Relaxed structures from a DFT study of an adlayer of NO on Co/Si-terminated CoSi2(110)

They can include metastable forms and reference structures, such as a clean host or a free molecule. Learned potentials proposed many of the starting structures, and made any amorphous part.

A slab (Co30NOSi60), relaxed in rev-vdW-DF2 with the first 54 atoms held:
92
Lattice="11.3475 0 0 -3.7825 10.6985 0 0 0 25" pbc="T T F"
Co 0 0 6
Si 6.935 0.446 6
Si 9.456 1.337 6
Co 5.043 1.783 6
Si 0.63 2.229 6
Si 3.152 3.12 6
Co -1.261 3.566 6
Si 5.674 4.012 6
Si 8.195 4.904 6
Co 3.783 5.349 6
Si -0.63 5.795 6
Si 1.891 6.687 6
Co -2.522 7.132 6
Si 4.413 7.578 6
Si 6.935 8.47 6
Co 2.522 8.915 6
Si -1.891 9.361 6
Si 0.63 10.253 6
Si 1.261 0.446 7.891
Co 8.195 0.892 7.891
Si 3.783 1.337 7.891
Si 6.304 2.229 7.891
Co 1.891 2.675 7.891
Si 8.826 3.12 7.891
Si 0 4.012 7.891
Co 6.935 4.458 7.891
Si 2.522 4.904 7.891
Si 5.043 5.795 7.891
Co 0.63 6.241 7.891
Si 7.565 6.687 7.891
Si -1.261 7.578 7.891
Co 5.674 8.024 7.891
Si 1.261 8.47 7.891
Si 3.782 9.361 7.891
Co -0.63 9.807 7.891
Si 6.304 10.253 7.891
Co 0 0 9.783
Si 6.935 0.446 9.783
Si 9.456 1.337 9.783
Co 5.043 1.783 9.783
Si 0.63 2.229 9.783
Si 3.152 3.12 9.783
Co -1.261 3.566 9.783
Si 5.674 4.012 9.783
Si 8.195 4.904 9.783
Co 3.783 5.349 9.783
Si -0.63 5.795 9.783
Si 1.891 6.687 9.783
Co -2.522 7.132 9.783
Si 4.413 7.578 9.783
Si 6.935 8.47 9.783
Co 2.522 8.915 9.783
Si -1.891 9.361 9.783
Si 0.63 10.253 9.783
Co 8.192 0.925 11.625
Co 1.856 2.688 11.612
Co 6.97 4.445 11.611
Co 0.634 6.208 11.628
Si 1.244 0.448 11.679
Si 3.772 1.38 11.699
Si 6.281 2.24 11.712
Si 2.546 4.892 11.713
Si 5.054 5.754 11.7
Si 7.58 6.685 11.679
Si -1.25 7.578 11.669
Co 5.652 8.008 11.659
Si 1.274 8.443 11.691
Si 3.772 9.388 11.69
Co -0.608 9.823 11.669
Si 6.293 10.251 11.67
Si 8.877 3.137 11.778
Si -0.052 3.995 11.779
Co 11.321 0.002 13.537
Co -2.499 7.13 13.538
Si 4.371 7.517 13.509
Si 6.965 8.47 13.492
Co 2.525 8.916 13.545
Si -1.94 9.355 13.482
Si 0.692 10.319 13.501
Si 6.948 0.485 13.584
Si 9.4 1.268 13.562
Co 5.011 1.871 13.578
Si 0.69 2.195 13.567
Si 3.009 3.062 13.606
Si 5.821 4.073 13.607
Si 8.134 4.936 13.568
Co 3.817 5.264 13.579
Si -0.579 5.865 13.559
Si 1.887 6.652 13.579
Co -1.259 3.567 13.867
N -1.259 3.562 15.524
O 10.089 3.554 16.687

A slab (Co30NOSi60), relaxed in rev-vdW-DF2 with the first 54 atoms held:
92
Lattice="11.3475 0 0 -3.7825 10.6985 0 0 0 25" pbc="T T F"
Co 0 0 6
Si 6.935 0.446 6
Si 9.456 1.337 6
Co 5.043 1.783 6
Si 0.63 2.229 6
Si 3.152 3.12 6
Co -1.261 3.566 6
Si 5.674 4.012 6
Si 8.195 4.904 6
Co 3.783 5.349 6
Si -0.63 5.795 6
Si 1.891 6.687 6
Co -2.522 7.132 6
Si 4.413 7.578 6
Si 6.935 8.47 6
Co 2.522 8.915 6
Si -1.891 9.361 6
Si 0.63 10.253 6
Si 1.261 0.446 7.891
Co 8.195 0.892 7.891
Si 3.783 1.337 7.891
Si 6.304 2.229 7.891
Co 1.891 2.675 7.891
Si 8.826 3.12 7.891
Si 0 4.012 7.891
Co 6.935 4.458 7.891
Si 2.522 4.904 7.891
Si 5.043 5.795 7.891
Co 0.63 6.241 7.891
Si 7.565 6.687 7.891
Si -1.261 7.578 7.891
Co 5.674 8.024 7.891
Si 1.261 8.47 7.891
Si 3.782 9.361 7.891
Co -0.63 9.807 7.891
Si 6.304 10.253 7.891
Co 0 0 9.783
Si 6.935 0.446 9.783
Si 9.456 1.337 9.783
Co 5.043 1.783 9.783
Si 0.63 2.229 9.783
Si 3.152 3.12 9.783
Co -1.261 3.566 9.783
Si 5.674 4.012 9.783
Si 8.195 4.904 9.783
Co 3.783 5.349 9.783
Si -0.63 5.795 9.783
Si 1.891 6.687 9.783
Co -2.522 7.132 9.783
Si 4.413 7.578 9.783
Si 6.935 8.47 9.783
Co 2.522 8.915 9.783
Si -1.891 9.361 9.783
Si 0.63 10.253 9.783
Co 1.885 2.658 11.616
Si 0.048 4.05 11.622
Co 0.638 6.278 11.593
Co -0.645 9.786 11.615
Si 1.245 0.433 11.697
Co 8.228 0.94 11.749
Si 3.761 1.315 11.67
Si 6.267 2.207 11.699
Si 8.895 3.154 11.705
Co 6.941 4.444 11.74
Si 2.512 4.9 11.683
Si 5.026 5.789 11.686
Si 7.562 6.687 11.672
Si -1.282 7.551 11.706
Co 5.661 8.017 11.678
Si 1.269 8.486 11.699
Si 3.77 9.378 11.697
Si 6.312 10.238 11.675
Si 5.495 3.935 13.422
Si 6.836 0.423 13.481
Si 4.333 7.553 13.484
Si 7.004 8.452 13.538
Si -1.91 9.326 13.515
Co 4.946 1.725 13.553
Si 0.7 2.171 13.571
Si 3.05 3.086 13.588
Co -1.055 3.672 13.565
Si 8.195 4.821 13.612
Co 3.728 5.337 13.551
Si -0.518 5.852 13.583
Si 1.81 6.681 13.572
Co 8.818 7.042 13.573
Co 2.493 8.917 13.576
Si 0.53 10.193 13.565
Co 7.543 10.689 13.561
Si 9.448 1.305 13.685
N 9.206 2.797 14.726
O 7.958 3.488 14.77

A slab (Co30NOSi60), relaxed in rev-vdW-DF2 with the first 54 atoms held:
92
Lattice="11.3475 0 0 -3.7825 10.6985 0 0 0 25" pbc="T T F"
Co 0 0 6
Si 6.935 0.446 6
Si 9.456 1.337 6
Co 5.043 1.783 6
Si 0.63 2.229 6
Si 3.152 3.12 6
Co -1.261 3.566 6
Si 5.674 4.012 6
Si 8.195 4.904 6
Co 3.783 5.349 6
Si -0.63 5.795 6
Si 1.891 6.687 6
Co -2.522 7.132 6
Si 4.413 7.578 6
Si 6.935 8.47 6
Co 2.522 8.915 6
Si -1.891 9.361 6
Si 0.63 10.253 6
Si 1.261 0.446 7.891
Co 8.195 0.892 7.891
Si 3.783 1.337 7.891
Si 6.304 2.229 7.891
Co 1.891 2.675 7.891
Si 8.826 3.12 7.891
Si 0 4.012 7.891
Co 6.935 4.458 7.891
Si 2.522 4.904 7.891
Si 5.043 5.795 7.891
Co 0.63 6.241 7.891
Si 7.565 6.687 7.891
Si -1.261 7.578 7.891
Co 5.674 8.024 7.891
Si 1.261 8.47 7.891
Si 3.782 9.361 7.891
Co -0.63 9.807 7.891
Si 6.304 10.253 7.891
Co 0 0 9.783
Si 6.935 0.446 9.783
Si 9.456 1.337 9.783
Co 5.043 1.783 9.783
Si 0.63 2.229 9.783
Si 3.152 3.12 9.783
Co -1.261 3.566 9.783
Si 5.674 4.012 9.783
Si 8.195 4.904 9.783
Co 3.783 5.349 9.783
Si -0.63 5.795 9.783
Si 1.891 6.687 9.783
Co -2.522 7.132 9.783
Si 4.413 7.578 9.783
Si 6.935 8.47 9.783
Co 2.522 8.915 9.783
Si -1.891 9.361 9.783
Si 0.63 10.253 9.783
Co 1.888 2.706 11.628
Co 6.9 4.471 11.61
Co 0.666 6.227 11.611
Co 5.677 7.991 11.626
Si 1.247 0.472 11.692
Co 8.217 0.908 11.661
Si 3.773 1.338 11.671
Si 6.288 2.231 11.679
Si 8.816 3.162 11.7
Si -0.025 4.022 11.714
Si 7.589 6.676 11.713
Si -1.252 7.536 11.699
Si 1.276 8.467 11.678
Si 3.792 9.362 11.671
Co -0.653 9.791 11.668
Si 6.315 10.227 11.692
Si 2.573 4.919 11.777
Si 4.991 5.778 11.779
Co 11.345 -0.001 13.548
Si 6.9 0.444 13.491
Si 9.502 1.397 13.509
Co 5.022 1.787 13.539
Co 2.546 8.912 13.539
Si -1.949 9.298 13.503
Si 0.676 10.258 13.484
Si 0.638 2.264 13.58
Si 3.1 3.051 13.56
Co 10.053 3.649 13.58
Si 5.739 3.981 13.57
Si 8.052 4.844 13.605
Si -0.491 5.853 13.602
Si 1.829 6.719 13.569
Co -2.49 7.048 13.58
Si 4.468 7.647 13.561
Si 6.921 8.433 13.584
Co 3.783 5.349 13.866
N 3.782 5.353 15.523
O 3.781 5.362 16.686

A slab (Co30NOSi60), relaxed in rev-vdW-DF2 with the first 54 atoms held:
92
Lattice="11.3475 0 0 -3.7825 10.6985 0 0 0 25" pbc="T T F"
Co 0 0 6
Si 6.935 0.446 6
Si 9.456 1.337 6
Co 5.043 1.783 6
Si 0.63 2.229 6
Si 3.152 3.12 6
Co -1.261 3.566 6
Si 5.674 4.012 6
Si 8.195 4.904 6
Co 3.783 5.349 6
Si -0.63 5.795 6
Si 1.891 6.687 6
Co -2.522 7.132 6
Si 4.413 7.578 6
Si 6.935 8.47 6
Co 2.522 8.915 6
Si -1.891 9.361 6
Si 0.63 10.253 6
Si 1.261 0.446 7.891
Co 8.195 0.892 7.891
Si 3.783 1.337 7.891
Si 6.304 2.229 7.891
Co 1.891 2.675 7.891
Si 8.826 3.12 7.891
Si 0 4.012 7.891
Co 6.935 4.458 7.891
Si 2.522 4.904 7.891
Si 5.043 5.795 7.891
Co 0.63 6.241 7.891
Si 7.565 6.687 7.891
Si -1.261 7.578 7.891
Co 5.674 8.024 7.891
Si 1.261 8.47 7.891
Si 3.782 9.361 7.891
Co -0.63 9.807 7.891
Si 6.304 10.253 7.891
Co 0 0 9.783
Si 6.935 0.446 9.783
Si 9.456 1.337 9.783
Co 5.043 1.783 9.783
Si 0.63 2.229 9.783
Si 3.152 3.12 9.783
Co -1.261 3.566 9.783
Si 5.674 4.012 9.783
Si 8.195 4.904 9.783
Co 3.783 5.349 9.783
Si -0.63 5.795 9.783
Si 1.891 6.687 9.783
Co -2.522 7.132 9.783
Si 4.413 7.578 9.783
Si 6.935 8.47 9.783
Co 2.522 8.915 9.783
Si -1.891 9.361 9.783
Si 0.63 10.253 9.783
Co 8.218 0.878 11.594
Si 6.361 2.241 11.618
Co 6.924 4.472 11.617
Co 5.656 8.014 11.614
Si 1.224 0.441 11.698
Si 3.856 1.347 11.701
Co 1.943 2.652 11.748
Si 8.826 3.123 11.689
Si 0 3.995 11.697
Si 2.52 4.915 11.676
Si 5.021 5.788 11.697
Co 0.618 6.242 11.675
Si 7.552 6.692 11.685
Si -1.282 7.568 11.687
Si 1.266 8.46 11.675
Si 3.76 9.367 11.704
Co -0.627 9.815 11.74
Si 6.297 10.232 11.682
Si -2.063 9.307 13.427
Si 0.533 2.189 13.488
Si -0.704 5.775 13.486
Si 1.935 6.73 13.541
Si 4.385 7.581 13.517
Si 7.047 0.466 13.585
Si 9.367 1.313 13.581
Co 5.266 1.834 13.557
Co 10.051 3.556 13.56
Si 5.705 4.1 13.574
Si 8.12 4.869 13.562
Co 3.763 5.329 13.564
Co 8.774 7.11 13.565
Si 6.826 8.428 13.578
Co 2.474 8.968 13.57
Si 0.602 10.313 13.603
Co 7.48 10.675 13.555
Si 3.116 3.131 13.69
N 3.872 1.806 14.716
O 3.346 0.481 14.767

A slab (Co30NOSi60), relaxed in rev-vdW-DF2 with the first 54 atoms held:
92
Lattice="11.3475 0 0 -3.7825 10.6985 0 0 0 25" pbc="T T F"
Co 0 0 6
Si 6.935 0.446 6
Si 9.456 1.337 6
Co 5.043 1.783 6
Si 0.63 2.229 6
Si 3.152 3.12 6
Co -1.261 3.566 6
Si 5.674 4.012 6
Si 8.195 4.904 6
Co 3.783 5.349 6
Si -0.63 5.795 6
Si 1.891 6.687 6
Co -2.522 7.132 6
Si 4.413 7.578 6
Si 6.935 8.47 6
Co 2.522 8.915 6
Si -1.891 9.361 6
Si 0.63 10.253 6
Si 1.261 0.446 7.891
Co 8.195 0.892 7.891
Si 3.783 1.337 7.891
Si 6.304 2.229 7.891
Co 1.891 2.675 7.891
Si 8.826 3.12 7.891
Si 0 4.012 7.891
Co 6.935 4.458 7.891
Si 2.522 4.904 7.891
Si 5.043 5.795 7.891
Co 0.63 6.241 7.891
Si 7.565 6.687 7.891
Si -1.261 7.578 7.891
Co 5.674 8.024 7.891
Si 1.261 8.47 7.891
Si 3.782 9.361 7.891
Co -0.63 9.807 7.891
Si 6.304 10.253 7.891
Co 0 0 9.783
Si 6.935 0.446 9.783
Si 9.456 1.337 9.783
Co 5.043 1.783 9.783
Si 0.63 2.229 9.783
Si 3.152 3.12 9.783
Co -1.261 3.566 9.783
Si 5.674 4.012 9.783
Si 8.195 4.904 9.783
Co 3.783 5.349 9.783
Si -0.63 5.795 9.783
Si 1.891 6.687 9.783
Co -2.522 7.132 9.783
Si 4.413 7.578 9.783
Si 6.935 8.47 9.783
Co 2.522 8.915 9.783
Si -1.891 9.361 9.783
Si 0.63 10.253 9.783
Co 8.201 0.891 11.63
Co 6.915 4.428 11.641
Si 2.514 4.94 11.649
Co 5.684 8.027 11.623
Co -0.638 9.808 11.625
Si 1.249 0.43 11.707
Si 3.808 1.328 11.71
Si 6.284 2.204 11.717
Co 1.929 2.672 11.718
Si 8.832 3.125 11.692
Si -0.006 4.006 11.689
Si 5.049 5.797 11.67
Co 0.61 6.254 11.662
Si 7.567 6.664 11.693
Si -1.298 7.584 11.71
Si 1.276 8.474 11.677
Si 3.776 9.355 11.692
Si 6.315 10.256 11.7
Si 6.971 0.455 13.532
Si 0.565 2.213 13.505
Co 3.805 5.366 13.516
Si -0.669 5.784 13.498
Si 1.942 6.694 13.5
Si 4.433 7.593 13.535
Si 6.897 8.45 13.537
Si 0.593 10.112 13.528
Si 9.423 1.314 13.551
Si 3.074 3.247 13.616
Co 10.065 3.565 13.566
Si 5.682 3.992 13.571
Si 8.131 4.88 13.569
Co 8.794 7.121 13.577
Co 2.528 8.921 13.571
Si -1.866 9.361 13.568
Co 7.555 10.681 13.58
Co 5.01 1.654 13.697
N 3.766 2.041 14.926
O 3.436 1.709 16.043

A slab (Co30N4O4Si60), relaxed in rev-vdW-DF2 with the first 54 atoms held:
98
Lattice="11.3475 0 0 -3.7825 10.6985 0 0 0 25" pbc="T T F"
Co 0 0 6
Si 6.935 0.446 6
Si 9.456 1.337 6
Co 5.043 1.783 6
Si 0.63 2.229 6
Si 3.152 3.12 6
Co -1.261 3.566 6
Si 5.674 4.012 6
Si 8.195 4.904 6
Co 3.783 5.349 6
Si -0.63 5.795 6
Si 1.891 6.687 6
Co -2.522 7.132 6
Si 4.413 7.578 6
Si 6.935 8.47 6
Co 2.522 8.915 6
Si -1.891 9.361 6
Si 0.63 10.253 6
Si 1.261 0.446 7.891
Co 8.195 0.892 7.891
Si 3.783 1.337 7.891
Si 6.304 2.229 7.891
Co 1.891 2.675 7.891
Si 8.826 3.12 7.891
Si 0 4.012 7.891
Co 6.935 4.458 7.891
Si 2.522 4.904 7.891
Si 5.043 5.795 7.891
Co 0.63 6.241 7.891
Si 7.565 6.687 7.891
Si -1.261 7.578 7.891
Co 5.674 8.024 7.891
Si 1.261 8.47 7.891
Si 3.782 9.361 7.891
Co -0.63 9.807 7.891
Si 6.304 10.253 7.891
Co 0 0 9.783
Si 6.935 0.446 9.783
Si 9.456 1.337 9.783
Co 5.043 1.783 9.783
Si 0.63 2.229 9.783
Si 3.152 3.12 9.783
Co -1.261 3.566 9.783
Si 5.674 4.012 9.783
Si 8.195 4.904 9.783
Co 3.783 5.349 9.783
Si -0.63 5.795 9.783
Si 1.891 6.687 9.783
Co -2.522 7.132 9.783
Si 4.413 7.578 9.783
Si 6.935 8.47 9.783
Co 2.522 8.915 9.783
Si -1.891 9.361 9.783
Si 0.63 10.253 9.783
Co 8.205 0.916 11.606
Co 1.891 2.675 11.604
Co 6.925 4.433 11.606
Co 0.646 6.199 11.613
Co 5.674 8.024 11.612
Co -0.646 9.848 11.613
Si 7.577 6.672 11.675
Si -1.258 7.582 11.668
Si 1.258 8.466 11.668
Si 3.77 9.375 11.674
Si 1.209 0.441 11.76
Si 3.823 1.36 11.762
Si 6.265 2.197 11.764
Si 8.864 3.152 11.764
Si -0.041 3.989 11.762
Si 2.573 4.909 11.76
Si 5.012 5.791 11.75
Si 6.335 10.256 11.75
Co -2.514 7.13 13.532
Co 2.515 8.917 13.532
Si 7.031 0.413 13.592
Si 9.335 1.304 13.562
Si 0.743 2.269 13.577
Si 3.04 3.081 13.577
Si 5.795 4.045 13.561
Si 8.099 4.936 13.592
Si -0.575 5.877 13.564
Si 1.812 6.719 13.561
Si 4.466 7.668 13.568
Si 6.881 8.38 13.568
Si -1.812 9.328 13.562
Si 0.574 10.171 13.565
Co 11.328 0.026 13.851
Co 5.034 1.807 13.864
Co -1.252 3.542 13.865
Co 3.802 5.323 13.852
N 5.055 1.75 15.518
N -1.273 3.602 15.519
N 3.799 5.398 15.506
N 7.552 10.654 15.505
O 5.061 1.753 16.683
O 10.07 3.604 16.683
O 3.805 5.428 16.669
O 7.551 10.627 16.669

A slab (Co30N4O4Si60), relaxed in rev-vdW-DF2 with the first 54 atoms held:
98
Lattice="11.3475 0 0 -3.7825 10.6985 0 0 0 25" pbc="T T F"
Co 0 0 6
Si 6.935 0.446 6
Si 9.456 1.337 6
Co 5.043 1.783 6
Si 0.63 2.229 6
Si 3.152 3.12 6
Co -1.261 3.566 6
Si 5.674 4.012 6
Si 8.195 4.904 6
Co 3.783 5.349 6
Si -0.63 5.795 6
Si 1.891 6.687 6
Co -2.522 7.132 6
Si 4.413 7.578 6
Si 6.935 8.47 6
Co 2.522 8.915 6
Si -1.891 9.361 6
Si 0.63 10.253 6
Si 1.261 0.446 7.891
Co 8.195 0.892 7.891
Si 3.783 1.337 7.891
Si 6.304 2.229 7.891
Co 1.891 2.675 7.891
Si 8.826 3.12 7.891
Si 0 4.012 7.891
Co 6.935 4.458 7.891
Si 2.522 4.904 7.891
Si 5.043 5.795 7.891
Co 0.63 6.241 7.891
Si 7.565 6.687 7.891
Si -1.261 7.578 7.891
Co 5.674 8.024 7.891
Si 1.261 8.47 7.891
Si 3.782 9.361 7.891
Co -0.63 9.807 7.891
Si 6.304 10.253 7.891
Co 0 0 9.783
Si 6.935 0.446 9.783
Si 9.456 1.337 9.783
Co 5.043 1.783 9.783
Si 0.63 2.229 9.783
Si 3.152 3.12 9.783
Co -1.261 3.566 9.783
Si 5.674 4.012 9.783
Si 8.195 4.904 9.783
Co 3.783 5.349 9.783
Si -0.63 5.795 9.783
Si 1.891 6.687 9.783
Co -2.522 7.132 9.783
Si 4.413 7.578 9.783
Si 6.935 8.47 9.783
Co 2.522 8.915 9.783
Si -1.891 9.361 9.783
Si 0.63 10.253 9.783
Co 8.224 0.875 11.608
Co 1.863 2.691 11.608
Co 6.935 4.458 11.608
Co 0.659 6.224 11.608
Co 5.645 8.04 11.608
Co -0.63 9.807 11.608
Si 3.781 1.353 11.676
Si 6.306 2.214 11.676
Si 7.563 6.702 11.676
Si -1.259 7.563 11.676
Si 1.232 0.433 11.752
Si 8.854 3.133 11.752
Si -0.056 4.018 11.763
Si 2.577 4.898 11.763
Si 5.015 5.782 11.752
Si 1.29 8.482 11.752
Si 3.727 9.367 11.763
Si 6.36 10.247 11.763
Co 5.043 1.783 13.537
Co -2.522 7.132 13.537
Si 6.99 0.532 13.59
Si 9.351 1.29 13.558
Si 0.735 2.276 13.559
Si 3.096 3.034 13.59
Si 5.78 3.973 13.572
Si 8.09 4.942 13.572
Si -0.575 5.881 13.59
Si 1.787 6.639 13.558
Si 4.518 7.625 13.559
Si 6.879 8.383 13.59
Si -1.785 9.323 13.572
Si 0.525 10.291 13.572
Co 0.001 0.023 13.854
Co 10.085 3.543 13.854
Co 3.784 5.372 13.854
Co 2.52 8.892 13.854
N 10.027 3.585 15.508
N 3.843 5.331 15.508
N 2.461 8.933 15.508
N -3.726 10.679 15.508
O 9.994 3.577 16.672
O 3.877 5.34 16.671
O 2.428 8.924 16.672
O -3.696 10.687 16.672

A slab (Co30N6O6Si60), relaxed in rev-vdW-DF2 with the first 54 atoms held:
102
Lattice="11.3475 0 0 -3.7825 10.6985 0 0 0 25" pbc="T T F"
Co 0 0 6
Si 6.935 0.446 6
Si 9.456 1.337 6
Co 5.043 1.783 6
Si 0.63 2.229 6
Si 3.152 3.12 6
Co -1.261 3.566 6
Si 5.674 4.012 6
Si 8.195 4.904 6
Co 3.783 5.349 6
Si -0.63 5.795 6
Si 1.891 6.687 6
Co -2.522 7.132 6
Si 4.413 7.578 6
Si 6.935 8.47 6
Co 2.522 8.915 6
Si -1.891 9.361 6
Si 0.63 10.253 6
Si 1.261 0.446 7.891
Co 8.195 0.892 7.891
Si 3.783 1.337 7.891
Si 6.304 2.229 7.891
Co 1.891 2.675 7.891
Si 8.826 3.12 7.891
Si 0 4.012 7.891
Co 6.935 4.458 7.891
Si 2.522 4.904 7.891
Si 5.043 5.795 7.891
Co 0.63 6.241 7.891
Si 7.565 6.687 7.891
Si -1.261 7.578 7.891
Co 5.674 8.024 7.891
Si 1.261 8.47 7.891
Si 3.782 9.361 7.891
Co -0.63 9.807 7.891
Si 6.304 10.253 7.891
Co 0 0 9.783
Si 6.935 0.446 9.783
Si 9.456 1.337 9.783
Co 5.043 1.783 9.783
Si 0.63 2.229 9.783
Si 3.152 3.12 9.783
Co -1.261 3.566 9.783
Si 5.674 4.012 9.783
Si 8.195 4.904 9.783
Co 3.783 5.349 9.783
Si -0.63 5.795 9.783
Si 1.891 6.687 9.783
Co -2.522 7.132 9.783
Si 4.413 7.578 9.783
Si 6.935 8.47 9.783
Co 2.522 8.915 9.783
Si -1.891 9.361 9.783
Si 0.63 10.253 9.783
Co 8.21 0.905 11.604
Co 1.9 2.664 11.597
Co 0.617 6.223 11.595
Co 5.692 8.022 11.605
Co -0.652 9.82 11.598
Si 1.218 0.44 11.734
Si 6.29 2.191 11.733
Si 8.857 3.118 11.713
Si -0.021 3.987 11.733
Co 6.933 4.457 11.672
Si 2.544 4.916 11.749
Si 5.003 5.817 11.733
Si 7.588 6.707 11.712
Si -1.288 7.576 11.727
Si 1.26 8.47 11.673
Si 3.774 9.361 11.675
Si 6.337 10.263 11.735
Si 3.825 1.335 11.755
Si 5.638 4.006 13.503
Si 8.237 4.918 13.495
Si 6.837 8.428 13.549
Co 2.516 8.914 13.535
Si 7.035 0.406 13.58
Si 9.348 1.303 13.554
Si 0.746 2.253 13.561
Si 3.028 3.063 13.577
Si -0.496 5.839 13.56
Si 1.782 6.726 13.584
Si 4.463 7.667 13.577
Si -1.778 9.415 13.551
Si 0.563 10.155 13.587
Co 5 1.769 13.838
Co -1.204 3.568 13.844
Co 3.726 5.321 13.832
Co -2.473 7.163 13.835
Co 7.563 10.697 13.864
N 6.939 4.466 14.714
N 5.132 1.749 15.49
N 10.087 3.542 15.499
N 3.77 5.41 15.488
N -2.505 7.164 15.492
N 7.549 10.689 15.518
O 6.93 4.513 15.973
O 5.194 1.733 16.65
O 3.756 5.455 16.648
O 10.101 3.506 16.66
O -2.489 7.219 16.652
O 7.54 10.68 16.681

A slab (Co30N6O6Si60), relaxed in rev-vdW-DF2 with the first 54 atoms held:
102
Lattice="11.3475 0 0 -3.7825 10.6985 0 0 0 25" pbc="T T F"
Co 0 0 6
Si 6.935 0.446 6
Si 9.456 1.337 6
Co 5.043 1.783 6
Si 0.63 2.229 6
Si 3.152 3.12 6
Co -1.261 3.566 6
Si 5.674 4.012 6
Si 8.195 4.904 6
Co 3.783 5.349 6
Si -0.63 5.795 6
Si 1.891 6.687 6
Co -2.522 7.132 6
Si 4.413 7.578 6
Si 6.935 8.47 6
Co 2.522 8.915 6
Si -1.891 9.361 6
Si 0.63 10.253 6
Si 1.261 0.446 7.891
Co 8.195 0.892 7.891
Si 3.783 1.337 7.891
Si 6.304 2.229 7.891
Co 1.891 2.675 7.891
Si 8.826 3.12 7.891
Si 0 4.012 7.891
Co 6.935 4.458 7.891
Si 2.522 4.904 7.891
Si 5.043 5.795 7.891
Co 0.63 6.241 7.891
Si 7.565 6.687 7.891
Si -1.261 7.578 7.891
Co 5.674 8.024 7.891
Si 1.261 8.47 7.891
Si 3.782 9.361 7.891
Co -0.63 9.807 7.891
Si 6.304 10.253 7.891
Co 0 0 9.783
Si 6.935 0.446 9.783
Si 9.456 1.337 9.783
Co 5.043 1.783 9.783
Si 0.63 2.229 9.783
Si 3.152 3.12 9.783
Co -1.261 3.566 9.783
Si 5.674 4.012 9.783
Si 8.195 4.904 9.783
Co 3.783 5.349 9.783
Si -0.63 5.795 9.783
Si 1.891 6.687 9.783
Co -2.522 7.132 9.783
Si 4.413 7.578 9.783
Si 6.935 8.47 9.783
Co 2.522 8.915 9.783
Si -1.891 9.361 9.783
Si 0.63 10.253 9.783
Co 8.169 0.895 11.612
Co 1.888 2.727 11.617
Co 6.937 4.416 11.598
Co 0.654 6.226 11.581
Co -0.666 9.842 11.601
Si 1.203 0.489 11.716
Si 3.786 1.388 11.72
Si 6.239 2.213 11.746
Si 8.869 3.118 11.746
Si -0.048 3.998 11.747
Si 5.035 5.773 11.718
Si 7.622 6.598 11.66
Si -1.248 7.58 11.722
Co 5.715 7.999 11.727
Si 1.245 8.489 11.704
Si 3.737 9.374 11.702
Si 6.292 10.294 11.672
Si 2.589 4.948 11.752
Si 7.199 8.402 13.348
Si 1.797 6.659 13.55
Si 0.459 10.298 13.53
Si 6.979 0.515 13.561
Si 9.313 1.323 13.593
Si 0.716 2.214 13.585
Si 3.004 3.167 13.589
Si 5.777 4.084 13.564
Si 8.099 4.848 13.557
Si -0.456 5.807 13.553
Si 4.437 7.88 13.594
Si -1.843 9.486 13.584
Co 11.203 0.012 13.671
Co -2.389 7.075 13.807
Co 2.343 8.962 13.798
Co 4.985 1.848 13.872
Co -1.269 3.586 13.876
Co 3.827 5.482 13.873
N 6.534 9.261 14.71
O 5.121 8.989 14.79
N 4.964 1.844 15.525
N -1.21 3.599 15.53
N 4.05 5.61 15.509
N -2.483 7.109 15.459
N 2.28 8.915 15.452
O 4.252 5.75 16.647
O 8.782 7.169 16.616
O 2.143 8.878 16.607
O 4.931 1.865 16.688
O -1.174 3.653 16.691

A slab (Co30N6O6Si60), relaxed in rev-vdW-DF2 with the first 54 atoms held:
102
Lattice="11.3475 0 0 -3.7825 10.6985 0 0 0 25" pbc="T T F"
Co 0 0 6
Si 6.935 0.446 6
Si 9.456 1.337 6
Co 5.043 1.783 6
Si 0.63 2.229 6
Si 3.152 3.12 6
Co -1.261 3.566 6
Si 5.674 4.012 6
Si 8.195 4.904 6
Co 3.783 5.349 6
Si -0.63 5.795 6
Si 1.891 6.687 6
Co -2.522 7.132 6
Si 4.413 7.578 6
Si 6.935 8.47 6
Co 2.522 8.915 6
Si -1.891 9.361 6
Si 0.63 10.253 6
Si 1.261 0.446 7.891
Co 8.195 0.892 7.891
Si 3.783 1.337 7.891
Si 6.304 2.229 7.891
Co 1.891 2.675 7.891
Si 8.826 3.12 7.891
Si 0 4.012 7.891
Co 6.935 4.458 7.891
Si 2.522 4.904 7.891
Si 5.043 5.795 7.891
Co 0.63 6.241 7.891
Si 7.565 6.687 7.891
Si -1.261 7.578 7.891
Co 5.674 8.024 7.891
Si 1.261 8.47 7.891
Si 3.782 9.361 7.891
Co -0.63 9.807 7.891
Si 6.304 10.253 7.891
Co 0 0 9.783
Si 6.935 0.446 9.783
Si 9.456 1.337 9.783
Co 5.043 1.783 9.783
Si 0.63 2.229 9.783
Si 3.152 3.12 9.783
Co -1.261 3.566 9.783
Si 5.674 4.012 9.783
Si 8.195 4.904 9.783
Co 3.783 5.349 9.783
Si -0.63 5.795 9.783
Si 1.891 6.687 9.783
Co -2.522 7.132 9.783
Si 4.413 7.578 9.783
Si 6.935 8.47 9.783
Co 2.522 8.915 9.783
Si -1.891 9.361 9.783
Si 0.63 10.253 9.783
Co 8.17 0.918 11.6
Co 1.899 2.709 11.606
Co 6.934 4.457 11.597
Co 0.634 6.232 11.602
Co 5.671 7.996 11.597
Si 1.258 0.475 11.665
Si 3.785 1.361 11.714
Si 6.255 2.235 11.737
Si 2.562 4.935 11.739
Si 5.012 5.77 11.736
Si -1.281 7.552 11.727
Si 1.303 8.45 11.715
Si 3.765 9.361 11.722
Co -0.614 9.8 11.669
Si 6.287 10.247 11.655
Si 8.864 3.136 11.752
Si -0.042 3.996 11.759
Si 7.599 6.699 11.752
Co 11.308 0.015 13.497
Si 4.542 7.613 13.547
Si -1.961 9.358 13.511
Si 0.673 10.258 13.491
Si 7.057 0.518 13.566
Si 9.388 1.281 13.577
Si 0.715 2.2 13.582
Si 3.033 3.109 13.552
Si 5.784 4.056 13.57
Si 8.07 4.849 13.566
Si -0.523 5.846 13.565
Si 1.79 6.66 13.566
Si 6.826 8.508 13.597
Co 5.053 1.816 13.844
Co 8.79 7.074 13.839
Co 2.588 8.932 13.829
Co 10.071 3.604 13.865
Co 3.788 5.362 13.877
N -0.613 9.721 14.718
N 4.896 1.728 15.491
N -1.237 3.547 15.519
N 3.827 5.352 15.53
N 8.768 7.093 15.497
N 2.599 8.899 15.487
O -0.458 9.386 15.916
O 4.771 1.652 16.643
O 2.694 8.856 16.643
O -1.213 3.528 16.681
O 3.869 5.327 16.692
O 8.689 7.033 16.654
